Relaxed surfaces of Ba3SiS5 (Pnma)

Miller indices refer to the conventional cell with roughly a = 12.1 Å, b = 9.5 Å, c = 8.6 Å. A slab's termination, or an adsorbate's site, needn't be the most stable one. Unless it was free, the lattice is the bulk crystal's, which may come from another functional.

A (011) slab (24 Ba, 40 S and 8 Si atoms), relaxed in r2SCAN+rVV10:
72
Lattice="11.941 0 0 0 12.7608 0 0 0 27.6323" pbc="T T F"
S 2.572 0.57 8.092
S 3.399 6.95 8.092
Ba 3.785 3.774 8.265
Ba 2.185 10.154 8.265
Ba 11.763 1.289 8.549
Ba 6.148 7.67 8.549
S 6.1 1.569 8.83
S 11.812 7.95 8.83
S 0.701 4.219 9.097
S 5.27 10.6 9.097
S 6.694 4.878 9.774
S 11.217 11.258 9.774
S 9.255 2.544 10.021
S 8.657 8.924 10.021
Si 7.146 2.824 10.125
Si 10.765 9.204 10.125
Ba 9.853 5.761 10.449
Ba 8.058 12.141 10.449
Ba 3.837 0.548 10.975
Si 1.168 3.522 11.026
Ba 2.133 6.929 10.975
Si 4.802 9.903 11.026
S 3.277 3.737 11.332
S 2.694 10.117 11.332
S 0.67 1.524 11.482
S 5.3 7.904 11.482
S 6.622 2.24 12.127
S 11.29 8.62 12.127
S 0.098 4.7 12.408
S 5.872 11.08 12.408
Ba 5.735 5.203 12.928
Ba 0.235 11.583 12.928
Ba 9.752 2.542 13.192
Ba 8.16 8.922 13.192
S 8.781 5.662 13.384
S 9.13 12.043 13.384
S 3.16 0.059 14.249
S 2.811 6.44 14.249
Ba 2.189 3.18 14.44
Ba 3.781 9.56 14.44
Ba 6.206 0.519 14.705
Ba 11.706 6.899 14.705
S 11.843 1.022 15.224
S 6.069 7.402 15.224
S 5.319 3.482 15.505
S 0.652 9.862 15.505
S 11.271 4.198 16.15
S 6.641 10.578 16.15
S 8.664 1.985 16.3
S 9.247 8.365 16.3
Si 10.773 2.199 16.607
Si 7.139 8.58 16.607
Ba 8.104 5.173 16.657
Ba 9.808 11.554 16.657
Ba 3.883 6.341 17.183
Ba 2.088 12.722 17.183
Si 4.795 2.898 17.507
Si 1.176 9.279 17.507
S 2.686 3.178 17.611
S 3.284 9.558 17.611
S 5.247 0.844 17.858
S 0.724 7.224 17.858
S 11.24 1.502 18.536
S 6.671 7.883 18.536
S 5.841 4.152 18.802
S 0.129 10.533 18.802
Ba 0.178 4.433 19.083
Ba 5.793 10.813 19.083
Ba 8.156 1.948 19.367
Ba 9.756 8.328 19.367
S 9.369 5.152 19.54
S 8.542 11.532 19.54

A (010) slab (24 Ba, 40 S and 8 Si atoms), relaxed in r2SCAN+rVV10:
72
Lattice="8.5448 0 0 0 11.941 0 0 0 34.3902" pbc="T T F"
S 6.931 0.65 8.225
S 5.886 6.621 8.225
Ba 7.837 3.741 8.314
Ba 4.98 9.711 8.314
Si 5.892 1.138 10.019
Ba 3.326 5.672 10.043
Si 6.925 7.108 10.019
Ba 0.947 11.643 10.043
S 4.1 0.043 10.135
S 0.173 6.013 10.135
S 1.436 2.791 10.172
S 5.536 3.236 10.19
S 2.836 8.762 10.172
S 7.281 9.207 10.19
S 6.969 0.603 11.776
S 5.848 6.573 11.776
Ba 7.849 3.795 12.37
Ba 4.968 9.766 12.37
Ba 3.594 2.146 12.641
Ba 0.678 8.116 12.641
S 2.705 5.31 13.058
S 1.567 11.28 13.058
Ba 7.569 0.273 14.8
S 1.288 2.714 14.843
S 5.82 3.17 14.843
Si 1.676 4.813 14.827
S 8.421 5.912 14.842
Ba 5.248 6.244 14.8
S 2.985 8.685 14.843
S 6.997 9.141 14.843
Si 2.597 10.783 14.827
S 4.396 11.883 14.842
S 2.716 5.322 16.58
S 1.556 11.293 16.58
Ba 3.613 2.172 17.022
Ba 0.659 8.143 17.022
Ba 7.885 3.798 17.369
Ba 4.932 9.769 17.369
S 6.989 0.649 17.81
S 5.828 6.619 17.81
S 4.149 0.058 19.548
S 1.548 2.8 19.547
S 5.56 3.256 19.547
S 0.123 6.029 19.548
S 2.725 8.771 19.547
S 7.257 9.227 19.547
Si 5.948 1.158 19.563
Ba 3.297 5.697 19.59
Si 6.869 7.128 19.563
Ba 0.975 11.668 19.59
S 6.978 0.661 21.332
S 5.839 6.631 21.332
Ba 7.867 3.825 21.75
Ba 4.951 9.795 21.75
Ba 3.577 2.175 22.02
Ba 0.695 8.146 22.02
S 2.697 5.368 22.614
S 1.575 11.338 22.614
S 1.263 2.734 24.2
S 5.708 3.179 24.218
S 3.009 8.705 24.2
S 7.109 9.15 24.218
Ba 7.598 0.298 24.347
S 8.372 5.928 24.256
Ba 5.219 6.269 24.347
S 4.445 11.898 24.256
Si 1.62 4.833 24.372
Si 2.652 10.803 24.372
Ba 3.564 2.23 26.076
Ba 0.708 8.2 26.076
S 2.659 5.32 26.166
S 1.614 11.291 26.166

A (210) slab (36 Ba, 60 S and 12 Si atoms), relaxed in r2SCAN+rVV10:
108
Lattice="8.5448 0 0 0 22.4029 0 0 0 29.7663" pbc="T T F"
S 2.73 7.334 8.098
S 1.542 18.535 8.098
Ba 3.489 1.36 8.191
Ba 0.783 12.562 8.191
S 5.563 3.809 8.38
S 8.355 9.22 8.392
S 7.254 15.011 8.38
S 4.462 20.421 8.392
Ba 5.185 9.222 8.579
Ba 7.632 20.424 8.579
S 1.552 3.495 8.927
S 2.72 14.696 8.927
Ba 8.068 5.692 9.083
Ba 4.749 16.893 9.083
Si 1.608 8.594 9.331
Si 2.664 19.796 9.331
S 6.872 0.807 9.583
S 5.945 12.008 9.583
S 2.618 10.39 9.9
S 1.654 21.592 9.9
Si 5.985 2.645 10.095
Si 6.832 13.846 10.095
Ba 3.603 5.323 10.537
Ba 0.669 16.524 10.537
S 5.855 7.711 10.971
S 6.962 18.913 10.971
S 4.173 2.098 11.101
S 0.1 13.299 11.101
S 1.23 7.544 11.183
S 3.042 18.745 11.183
Ba 0.926 1.809 11.391
Ba 3.346 13.011 11.391
S 7.025 3.813 11.512
S 5.792 15.015 11.512
Ba 7.903 10.225 11.719
Ba 4.914 21.426 11.719
Ba 3.566 9.008 12.959
Ba 0.707 20.21 12.959
S 1.583 4.184 13.239
S 2.689 15.385 13.239
S 7.26 0.528 13.393
Ba 7.603 6.17 13.381
S 5.557 11.73 13.393
Ba 5.214 17.372 13.381
S 4.417 5.992 13.656
S 8.4 17.193 13.656
S 2.717 0.283 13.775
S 1.555 11.485 13.775
Ba 4.944 2.711 14.103
Ba 7.873 13.912 14.103
Si 2.623 5.41 14.588
Si 1.649 16.612 14.588
S 6.961 8.869 14.678
S 5.856 20.071 14.678
S 1.584 7.169 15.088
S 2.689 18.37 15.088
Si 5.922 10.628 15.178
Si 6.896 21.83 15.178
Ba 0.672 2.126 15.664
Ba 3.601 13.327 15.664
S 6.99 4.553 15.991
S 5.827 15.755 15.991
S 4.128 10.046 16.11
S 0.145 21.248 16.11
S 2.987 4.308 16.373
Ba 0.942 9.868 16.385
S 1.285 15.51 16.373
Ba 3.331 21.069 16.385
S 5.856 0.653 16.527
S 6.961 11.855 16.527
Ba 4.979 7.03 16.808
Ba 7.838 18.231 16.808
Ba 0.642 5.813 18.047
Ba 3.63 17.015 18.047
S 2.753 1.024 18.254
S 1.52 12.225 18.254
Ba 5.198 3.027 18.375
Ba 7.619 14.229 18.375
S 7.315 8.494 18.583
S 5.503 19.696 18.583
S 8.445 2.739 18.666
S 4.372 13.94 18.666
S 2.69 8.327 18.795
S 1.582 19.529 18.795
Ba 4.942 10.715 19.229
Ba 7.875 21.917 19.229
Si 1.713 2.192 19.672
Si 2.56 13.393 19.672
S 5.926 5.648 19.867
S 6.891 16.849 19.867
S 2.6 4.03 20.183
S 1.672 15.231 20.183
Si 6.936 7.444 20.436
Si 5.881 18.646 20.436
Ba 0.477 10.346 20.683
Ba 3.796 21.548 20.683
S 5.825 1.342 20.839
S 6.992 12.544 20.839
Ba 3.36 6.816 21.187
Ba 0.913 18.018 21.187
S 1.291 1.028 21.387
S 0.19 6.819 21.374
S 2.982 12.229 21.387
S 4.083 18.02 21.374
Ba 7.761 3.476 21.575
Ba 5.056 14.678 21.575
S 5.814 8.704 21.668
S 7.003 19.906 21.668

A (021) slab (36 Ba, 60 S and 12 Si atoms), relaxed in r2SCAN+rVV10:
108
Lattice="11.941 0 0 0 19.5417 0 0 0 31.4252" pbc="T T F"
Ba 3.799 14.449 8.296
S 0.709 15.511 8.657
S 2.564 11.759 8.987
Ba 11.73 12.599 9.233
S 6.578 16.318 9.168
S 6.094 12.842 9.485
Ba 9.649 17.144 9.667
Ba 2.186 8.774 10.196
S 9.176 14.181 10.222
Si 7.055 14.549 10.239
Si 1.187 15.609 10.73
S 5.261 9.526 10.821
S 3.374 5.826 10.995
S 3.285 15.774 11.011
Ba 6.149 6.59 11.232
S 11.216 10.354 11.245
S 11.804 6.921 11.423
Ba 8.052 11.374 11.64
S 0.049 17.118 11.642
S 0.644 13.854 11.841
Ba 3.794 12.695 11.865
Ba 5.648 17.791 12.038
Ba 3.724 2.86 12.223
S 8.66 8.225 12.235
Si 10.767 8.528 12.253
S 6.555 14.689 12.309
S 8.748 18.126 12.314
S 0.652 3.436 12.844
Si 4.793 9.479 12.87
S 2.812 19.404 13.001
Ba 11.679 0.347 13.122
S 2.682 9.781 13.096
Ba 9.766 15.263 13.223
S 6.717 4.384 13.299
S 6.013 1.043 13.491
Ba 9.861 5.36 13.643
Ba 2.111 6.644 13.794
S 5.864 11.033 13.819
S 5.291 7.731 13.928
Ba 0.237 11.735 14.107
Ba 2.162 16.39 14.114
S 9.281 2.249 14.277
Si 7.192 2.571 14.312
S 11.303 8.645 14.326
S 9.134 12.263 14.424
Si 1.13 3.388 14.891
S 3.149 13.296 14.972
S 5.302 16.911 15.041
S 3.238 3.755 15.128
Ba 8.175 9.248 15.231
Ba 6.208 13.881 15.273
S 11.295 17.916 15.496
Ba 8.092 18.893 15.529
S 11.863 14.575 15.59
S 0.078 4.966 15.836
Ba 3.849 0.649 15.896
S 0.646 1.626 15.93
Ba 5.733 5.661 16.152
Ba 3.766 10.294 16.194
S 8.703 15.787 16.297
S 6.639 2.631 16.384
S 8.792 6.246 16.453
Si 10.811 16.153 16.535
S 2.807 7.279 17.001
S 0.638 10.896 17.099
Si 4.749 16.97 17.113
S 2.66 17.293 17.148
Ba 9.779 3.152 17.312
Ba 11.704 7.806 17.319
S 6.65 11.81 17.497
S 6.077 8.509 17.606
Ba 9.83 12.898 17.631
Ba 2.081 14.182 17.782
S 5.928 18.499 17.934
S 5.224 15.158 18.127
Ba 2.175 4.278 18.202
S 9.259 9.761 18.329
Ba 0.262 19.194 18.303
S 9.13 0.137 18.424
Si 7.148 10.062 18.555
S 11.289 16.106 18.581
S 3.193 1.416 19.112
S 5.386 4.852 19.116
Si 1.174 11.014 19.173
S 3.281 11.317 19.191
Ba 8.217 16.681 19.203
Ba 6.293 1.751 19.387
S 11.297 5.688 19.584
Ba 8.147 6.847 19.56
S 11.892 2.424 19.784
Ba 3.889 8.167 19.785
S 0.137 12.621 20.002
S 0.725 9.188 20.18
Ba 5.793 12.952 20.193
S 8.656 3.768 20.415
S 8.567 13.715 20.43
S 6.68 10.016 20.604
Si 10.754 3.933 20.695
Si 4.886 4.993 21.186
S 2.765 5.361 21.203
Ba 9.755 10.767 21.229
Ba 2.292 2.398 21.758
S 5.847 6.699 21.94
Ba 0.211 6.943 22.192
S 5.363 3.223 22.258
S 9.377 7.783 22.438
S 11.232 4.031 22.769
Ba 8.142 5.093 23.129

A (201) slab (36 Ba, 60 S and 12 Si atoms), relaxed in r2SCAN+rVV10:
108
Lattice="9.4776 0 0 0 20.848 0 0 0 33.2722" pbc="T T F"
S 2.369 4.086 8.26
S 7.108 17.707 9.262
Ba 0 2.856 9.652
Ba 4.739 2.856 9.652
S 2.369 0.522 9.896
S 7.108 0.56 10.149
Ba 2.369 6.316 10.127
S 5.342 6.153 10.717
S 8.875 6.153 10.717
Ba 4.792 19.333 10.708
Ba 9.425 19.333 10.708
S 2.369 9.444 10.854
Si 7.108 16.781 11.1
S 5.343 15.648 11.414
S 8.873 15.648 11.414
Ba 2.369 14.875 11.567
Si 7.108 5.584 11.699
Si 2.369 1.398 11.834
S 2.369 3.516 11.777
S 7.108 3.481 11.828
S 0.607 12.218 12.067
S 4.132 12.218 12.067
Ba 7.108 13.182 12.117
Si 2.369 11.058 12.205
S 2.369 17.947 12.608
S 7.108 18.268 12.716
S 0.605 0.887 12.856
S 4.134 0.887 12.856
Ba 0.027 8.493 12.892
Ba 4.712 8.493 12.892
Ba 7.108 0.667 13.454
S 2.369 6.504 13.602
S 7.108 6.449 13.663
Ba 0.149 4.151 13.956
Ba 4.59 4.151 13.956
S 7.108 10.508 13.963
S 2.369 10.272 14.209
Ba 4.947 16.681 14.466
Ba 9.27 16.681 14.466
S 2.369 14.441 14.656
S 7.108 14.267 14.914
Ba 2.369 20.186 14.981
Ba 0.192 12.196 15.494
Ba 4.547 12.196 15.494
S 7.108 2.887 15.622
S 5.348 19.935 15.694
S 8.868 19.935 15.694
S 2.369 2.593 15.851
Si 7.108 9.718 15.94
S 5.345 8.596 16.189
S 8.872 8.596 16.189
Ba 2.369 7.878 16.4
S 2.369 17.429 16.461
Si 2.369 15.33 16.594
Si 7.108 19.361 16.679
S 7.108 17.262 16.811
Ba 7.108 5.966 16.872
S 0.606 5.247 17.084
S 4.133 5.247 17.084
Si 2.369 4.125 17.333
S 7.108 11.251 17.421
S 0.61 14.757 17.578
S 4.129 14.757 17.578
S 2.369 10.957 17.651
Ba 4.931 1.648 17.779
Ba 9.286 1.648 17.779
Ba 7.108 14.506 18.291
S 2.369 20.425 18.359
S 7.108 20.251 18.617
Ba 0.208 18.011 18.807
Ba 4.531 18.011 18.807
S 7.108 3.571 19.063
S 2.369 3.336 19.309
Ba 4.888 9.693 19.317
Ba 9.329 9.693 19.317
S 2.369 7.394 19.609
S 7.108 7.34 19.67
Ba 2.369 13.177 19.818
Ba 4.765 5.351 20.38
Ba 9.451 5.351 20.38
S 5.344 12.957 20.416
S 8.872 12.957 20.416
S 2.369 16.423 20.556
S 7.108 16.744 20.664
Si 7.108 2.786 21.067
Ba 2.369 0.661 21.156
S 5.346 1.626 21.206
S 8.87 1.626 21.206
S 2.369 10.363 21.444
Si 7.108 12.446 21.438
S 7.108 10.328 21.495
Si 2.369 8.26 21.573
Ba 7.108 19.817 21.705
S 0.604 19.044 21.858
S 4.135 19.044 21.858
Si 2.369 17.911 22.172
S 7.108 4.4 22.419
S 0.603 7.691 22.555
S 4.136 7.691 22.555
Ba 0.053 15.359 22.565
Ba 4.686 15.359 22.565
Ba 7.108 7.528 23.145
S 2.369 13.284 23.123
S 7.108 13.322 23.376
Ba 0 10.987 23.62
Ba 4.739 10.987 23.62
S 2.369 16.984 24.011
S 7.108 9.758 25.012

A (100) slab (12 Ba, 20 S and 4 Si atoms), relaxed in r2SCAN+rVV10:
36
Lattice="8.5448 0 0 0 9.4776 0 0 0 28.2796" pbc="T T F"
S 4.543 7.108 8.27
Ba 7.752 7.108 8.264
S 1.606 5.313 8.844
S 1.606 8.904 8.844
Si 2.644 7.108 9.236
Ba 4.766 0.116 10.484
Ba 4.766 4.623 10.484
S 7.144 2.369 10.798
S 7.006 7.108 11.058
S 2.874 2.369 11.394
S 2.978 7.108 11.41
Ba 0.683 4.859 11.939
Ba 0.683 9.357 11.939
Si 6.844 2.369 12.913
S 5.852 0.6 13.491
S 5.852 4.139 13.491
Ba 5.218 7.108 13.877
S 0.111 2.369 14.006
S 8.433 7.108 14.274
Ba 3.327 2.369 14.403
S 2.693 5.339 14.789
S 2.693 8.878 14.789
Si 1.7 7.108 15.366
Ba 7.862 0.12 16.341
Ba 7.862 4.619 16.341
S 5.567 2.369 16.87
S 5.671 7.108 16.886
S 1.539 2.369 17.221
S 1.401 7.108 17.482
Ba 3.778 4.855 17.796
Ba 3.778 9.362 17.796
Si 5.901 2.369 19.044
S 6.939 0.574 19.435
S 6.939 4.165 19.435
Ba 0.793 2.369 20.015
S 4.002 2.369 20.009

A (011) slab (36 Ba, 60 S and 12 Si atoms), relaxed in r2SCAN+rVV10 with the first 48 atoms held:
108
Lattice="11.941 0 0 0 12.7608 0 0 0 33.9786" pbc="T T F"
Ba 5.701 5.266 12.946
Ba 0.269 11.647 12.946
Ba 9.773 2.56 13.21
Ba 8.138 8.94 13.21
S 8.76 5.663 13.386
S 9.151 12.044 13.386
S 3.181 0.058 14.246
S 2.79 6.439 14.246
Ba 2.168 3.162 14.422
Ba 3.803 9.542 14.422
Ba 6.24 0.455 14.687
Ba 11.672 6.836 14.687
S 11.877 1.009 15.3
S 6.034 7.389 15.3
S 5.31 3.467 15.4
S 0.661 9.847 15.4
S 11.28 4.209 16.223
S 6.632 10.59 16.223
S 8.677 1.961 16.356
S 9.235 8.341 16.356
Si 10.776 2.21 16.633
Ba 8.138 5.15 16.627
Si 7.136 8.59 16.633
Ba 9.773 11.53 16.627
Si 4.805 2.853 17.346
Si 1.165 9.233 17.346
Ba 3.803 6.294 17.351
Ba 2.168 12.674 17.351
S 2.706 3.102 17.622
S 3.264 9.482 17.622
S 5.31 0.854 17.756
S 0.661 7.234 17.756
S 11.28 1.596 18.579
S 6.632 7.976 18.579
S 5.907 4.054 18.678
S 0.064 10.434 18.678
Ba 0.269 4.608 19.292
Ba 5.701 10.988 19.292
Ba 8.138 1.901 19.556
Ba 9.773 8.282 19.556
S 9.151 5.004 19.732
S 8.76 11.385 19.732
S 3.181 5.78 20.593
S 2.79 12.16 20.593
Ba 3.803 2.503 20.769
Ba 2.168 8.883 20.769
Ba 6.24 6.177 21.033
Ba 11.672 12.557 21.033
S 2.571 0.592 8.099
S 3.4 6.973 8.099
Ba 3.792 3.793 8.268
Ba 2.178 10.174 8.268
Ba 11.761 1.302 8.553
Ba 6.15 7.682 8.553
S 6.109 1.587 8.842
S 11.803 7.967 8.842
S 0.7 4.232 9.084
S 5.271 10.613 9.084
S 6.695 4.895 9.779
S 11.216 11.276 9.779
S 9.261 2.562 10.039
S 8.651 8.943 10.039
Si 7.15 2.842 10.144
Si 10.762 9.222 10.144
Ba 9.84 5.78 10.448
Ba 8.071 12.161 10.448
Ba 3.85 0.57 10.988
Si 1.171 3.544 11.012
Ba 2.121 6.95 10.988
Si 4.8 9.924 11.012
S 3.274 3.76 11.329
S 2.696 10.14 11.329
S 0.674 1.55 11.486
S 5.297 7.93 11.486
S 6.625 2.266 12.143
S 11.287 8.647 12.143
S 0.085 4.711 12.391
S 5.885 11.092 12.391
S 6.056 0.351 21.588
S 11.856 6.732 21.588
S 0.654 2.796 21.836
S 5.316 9.177 21.836
S 6.644 3.513 22.492
S 11.267 9.894 22.492
S 9.245 1.303 22.65
S 8.667 7.684 22.65
Si 7.141 1.519 22.967
Ba 9.82 4.493 22.99
Si 10.77 7.9 22.967
Ba 8.091 10.873 22.99
Ba 2.101 5.663 23.531
Ba 3.87 12.044 23.531
Si 1.18 2.221 23.835
Si 4.791 8.602 23.835
S 3.29 2.501 23.94
S 2.68 8.881 23.94
S 0.725 0.167 24.2
S 5.246 6.548 24.2
S 6.67 0.831 24.895
S 11.241 7.211 24.895
S 0.138 3.476 25.137
S 5.832 9.857 25.137
Ba 5.791 3.761 25.425
Ba 0.18 10.141 25.425
Ba 9.763 1.27 25.711
Ba 8.149 7.65 25.711
S 8.541 4.471 25.88
S 9.37 10.851 25.88
